Relaxed crystal structures

HfTaN2 (R-3m), relaxed in r2SCAN:
{"group": "R-3m", "cell": {"a": 3.155, "c": 15.414}, "sites": [["Hf", "3a", 0, 0, 0], ["Ta", "3b", 0, 0, 0.5], ["N", "6c", 0, 0, 0.2497]]}

Hf2TaN3 (P63/mmc), relaxed in r2SCAN:
{"group": "P6_3/mmc", "cell": {"a": 3.102, "c": 16.151}, "sites": [["Hf", "4f", "1/3", "2/3", 0.0798], ["Ta", "2b", 0, 0, 0.25], ["N", "2a", 0, 0, 0], ["N", "4f", "2/3", "1/3", 0.1679]]}

Ti2TaN3 (P63/mmc), relaxed in r2SCAN:
{"group": "P6_3/mmc", "cell": {"a": 2.983, "c": 15.345}, "sites": [["Ti", "4f", "1/3", "2/3", 0.0768], ["Ta", "2b", 0, 0, 0.25], ["N", "2a", 0, 0, 0], ["N", "4f", "2/3", "1/3", 0.1619]]}

Ti3Ta2N4 (P-3m1), relaxed in r2SCAN:
{"group": "P-3m1", "cell": {"a": 3.015, "c": 12.319}, "sites": [["Ti", "1a", 0, 0, 0], ["Ti", "2d", "1/3", "2/3", 0.197], ["Ta", "2d", "2/3", "1/3", 0.4011], ["N", "2d", "2/3", "1/3", 0.0998], ["N", "2c", 0, 0, 0.2975]]}

Ti3Ta3N7 (R3), relaxed in r2SCAN:
{"group": "R3", "cell": {"a": 8.009, "c": 7.41}, "sites": [["Ta", "9b", 0.4177, 0.1506, 0], ["Ti", "9b", 0.5683, 0.8525, -0.0218], ["N", "3a", 0, 0, 0.4886], ["N", "9b", 0.4178, 0.1405, 0.494], ["N", "9b", 0.5792, 0.8586, 0.491]]}

Ti3Ta3N7 (R3), relaxed in PBEsol:
{"group": "R3", "cell": {"a": 7.954, "c": 7.373}, "sites": [["Ta", "9b", 0.4207, 0.1484, 0], ["Ti", "9b", 0.5701, 0.8529, -0.0207], ["N", "3a", 0, 0, 0.4865], ["N", "9b", 0.4207, 0.1429, 0.4931], ["N", "9b", 0.5786, 0.8593, 0.4922]]}

Ti8Ta5N15 (P-1), relaxed in r2SCAN:
{"group": "P-1", "cell": {"a": 5.201, "b": 5.221, "c": 10.889, "alpha": 94.42, "beta": 85.86, "gamma": 99.54}, "sites": [["Ta", "1a", 0, 0, 0], ["Ta", "2i", 0.606, 0.817, 0.2038], ["Ta", "2i", 0.2031, 0.595, 0.3903], ["Ti", "2i", 0.5138, 0.2758, 0.0746], ["Ti", "2i", 0.0627, 0.5339, 0.1395], ["Ti", "2i", 0.6632, 0.3091, 0.3319], ["Ti", "2i", 0.7502, 0.8758, 0.4715], ["N", "2i", 0.7677, 0.6276, 0.0337], ["N", "2i", 0.3089, 0.8941, 0.0943], ["N", "2i", 0.8327, 0.1771, 0.1631], ["N", "2i", 0.3728, 0.4344, 0.2314], ["N", "2i", 0.8885, 0.6918, 0.303], ["N", "2i", 0.4347, 0.9621, 0.3716], ["N", "2i", 0.9589, 0.2402, 0.4361], ["N", "1h", 0.5, 0.5, 0.5]]}

MgTi3Ta2N6 (C2/m), relaxed in PBEsol:
{"group": "C2/m", "cell": {"a": 5.229, "b": 9.078, "c": 5.22, "beta": 109.44}, "sites": [["Mg", "2b", 0, 0.5, 0], ["Ta", "4g", 0, 0.1678, 0], ["Ti", "2c", 0, 0, 0.5], ["Ti", "4h", 0, 0.6615, 0.5], ["N", "4i", 0.2548, 0, 0.2478], ["N", "8j", 0.2496, 0.3356, 0.2573]]}

Ti7Ta4N12 (C2/m), relaxed in r2SCAN:
{"group": "C2/m", "cell": {"a": 5.233, "b": 9.047, "c": 10.007, "beta": 99.69}, "sites": [["Ta", "4g", 0, 0.3328, 0], ["Ta", "4i", 0.7665, 0, 0.2509], ["Ti", "8j", 0.7392, 0.3424, 0.248], ["Ti", "2d", 0, 0.5, 0.5], ["Ti", "4h", 0, 0.1685, 0.5], ["N", "4i", 0.3776, 0, 0.1282], ["N", "8j", 0.3748, 0.3297, 0.128], ["N", "4i", 0.1344, 0, 0.3831], ["N", "8j", 0.1228, 0.3313, 0.3738]]}

Ti5Ta3N9 (P1), relaxed in r2SCAN:
{"group": "P1", "cell": {"a": 5.221, "b": 5.218, "c": 7.976, "alpha": 109.06, "beta": 71.03, "gamma": 120.07}, "sites": [["Ta", "1a", 0.3333, 0.6667, 0], ["Ta", "1a", 0.6653, 0.3381, 0.0084], ["Ta", "1a", 0.2032, 0.1102, 0.3376], ["Ti", "1a", 0.5671, 0.7983, 0.3359], ["Ti", "1a", 0.8916, 0.4334, 0.3364], ["Ti", "1a", 0.7876, 0.8964, 0.6761], ["Ti", "1a", 0.4299, 0.2083, 0.6775], ["Ti", "1a", 0.1002, 0.5746, 0.6772], ["N", "1a", 0.9374, 0.7211, 0.1768], ["N", "1a", 0.2766, 0.399, 0.1767], ["N", "1a", 0.6067, 0.0605, 0.1773], ["N", "1a", 0.823, 0.173, 0.5152], ["N", "1a", 0.1647, 0.8322, 0.5008], ["N", "1a", 0.4972, 0.5037, 0.5052], ["N", "1a", 0.0552, 0.2836, 0.8316], ["N", "1a", 0.7164, 0.6081, 0.8335], ["N", "1a", 0.3922, 0.9444, 0.8338]]}

Ti4Ta3N8 (P4332), relaxed in r2SCAN:
{"group": "P4_332", "cell": {"a": 8.535}, "sites": [["Ti", "4a", 0.125, 0.125, 0.125], ["Ti", "12d", 0.125, 0.6357, 0.6143], ["Ta", "12d", 0.125, 0.3691, 0.8809], ["N", "8c", 0.3723, 0.3723, 0.3723], ["N", "24e", 0.1283, 0.3757, 0.1278]]}

TiTa2Nb2N6 (C2/m), relaxed in PBEsol:
{"group": "C2/m", "cell": {"a": 5.231, "b": 9.103, "c": 5.23, "beta": 108.59}, "sites": [["Ta", "4g", 0, 0.1667, 0], ["Ti", "2c", 0, 0, 0.5], ["Nb", "4h", 0, 0.651, 0.5], ["N", "4i", 0.2425, 0, 0.2321], ["N", "8j", 0.2563, 0.3321, 0.256]]}

Ti2Ta2WN6 (C2/m), relaxed in PBEsol:
{"group": "C2/m", "cell": {"a": 5.166, "b": 8.993, "c": 5.155, "beta": 108.98}, "sites": [["Ta", "4g", 0, 0.1621, 0], ["W", "2c", 0, 0, 0.5], ["Ti", "4h", 0, 0.6521, 0.5], ["N", "4i", 0.2627, 0, 0.2391], ["N", "8j", 0.254, 0.3284, 0.2601]]}

Ti4Ta3N8 (P-1), relaxed in r2SCAN:
{"group": "P-1", "cell": {"a": 5.208, "b": 5.239, "c": 6.035, "alpha": 90.01, "beta": 73.63, "gamma": 99.34}, "sites": [["Ta", "2i", 0.5002, 0.2316, 0.119], ["Ta", "1b", 0, 0, 0.5], ["Ti", "2i", 0.0025, 0.4951, 0.2353], ["Ti", "2i", 0.5239, 0.7495, 0.3628], ["N", "2i", 0.7453, 0.617, 0.0632], ["N", "2i", 0.2428, 0.8632, 0.1977], ["N", "2i", 0.7395, 0.1288, 0.3232], ["N", "2i", 0.2505, 0.3824, 0.4359]]}

Ti3Ta3N7 (P1), relaxed in PBEsol:
{"group": "P1", "cell": {"a": 5.205, "b": 5.193, "c": 5.225, "alpha": 99.39, "beta": 99.77, "gamma": 99.63}, "sites": [["Ta", "1a", 0.5714, 0.2857, 0.1429], ["Ta", "1a", 0.1533, 0.5941, 0.2759], ["Ta", "1a", 0.8714, 0.4579, 0.7403], ["Ti", "1a", 0.7405, 0.8854, 0.4448], ["Ti", "1a", 0.2735, 0.1595, 0.5766], ["Ti", "1a", 0.4453, 0.7568, 0.8685], ["N", "1a", 0.5095, 0.5231, 0.5108], ["N", "1a", 0.0881, 0.8028, 0.6473], ["N", "1a", 0.6476, 0.0963, 0.7826], ["N", "1a", 0.2317, 0.3784, 0.9256], ["N", "1a", 0.7843, 0.669, 0.0887], ["N", "1a", 0.3682, 0.9449, 0.2295], ["N", "1a", 0.9319, 0.2414, 0.3675]]}

Ti6Ta5NbN14 (P1), relaxed in r2SCAN:
{"group": "P1", "cell": {"a": 5.243, "b": 5.226, "c": 10.511, "alpha": 99.3, "beta": 99.98, "gamma": 99.7}, "sites": [["Ta", "1a", 0.5714, 0.2857, 0.0715], ["Ta", "1a", 0.5671, 0.2845, 0.5722], ["Ta", "1a", 0.1471, 0.5984, 0.1348], ["Ta", "1a", 0.1475, 0.5994, 0.636], ["Ta", "1a", 0.8652, 0.4624, 0.3708], ["Nb", "1a", 0.8648, 0.4597, 0.8712], ["Ti", "1a", 0.7342, 0.8896, 0.2244], ["Ti", "1a", 0.7354, 0.8888, 0.7253], ["Ti", "1a", 0.2624, 0.1658, 0.2908], ["Ti", "1a", 0.2628, 0.1659, 0.7898], ["Ti", "1a", 0.4412, 0.7612, 0.4344], ["Ti", "1a", 0.4405, 0.7594, 0.933], ["N", "1a", 0.5018, 0.5245, 0.2545], ["N", "1a", 0.4991, 0.5249, 0.7539], ["N", "1a", 0.0833, 0.8023, 0.3216], ["N", "1a", 0.0847, 0.8058, 0.8215], ["N", "1a", 0.6408, 0.1025, 0.3914], ["N", "1a", 0.639, 0.0971, 0.8916], ["N", "1a", 0.2277, 0.3827, 0.4636], ["N", "1a", 0.2325, 0.3833, 0.9647], ["N", "1a", 0.7769, 0.6716, 0.0479], ["N", "1a", 0.776, 0.6686, 0.5454], ["N", "1a", 0.3637, 0.9472, 0.1153], ["N", "1a", 0.3632, 0.9481, 0.616], ["N", "1a", 0.9261, 0.2481, 0.1849], ["N", "1a", 0.9253, 0.2455, 0.683]]}
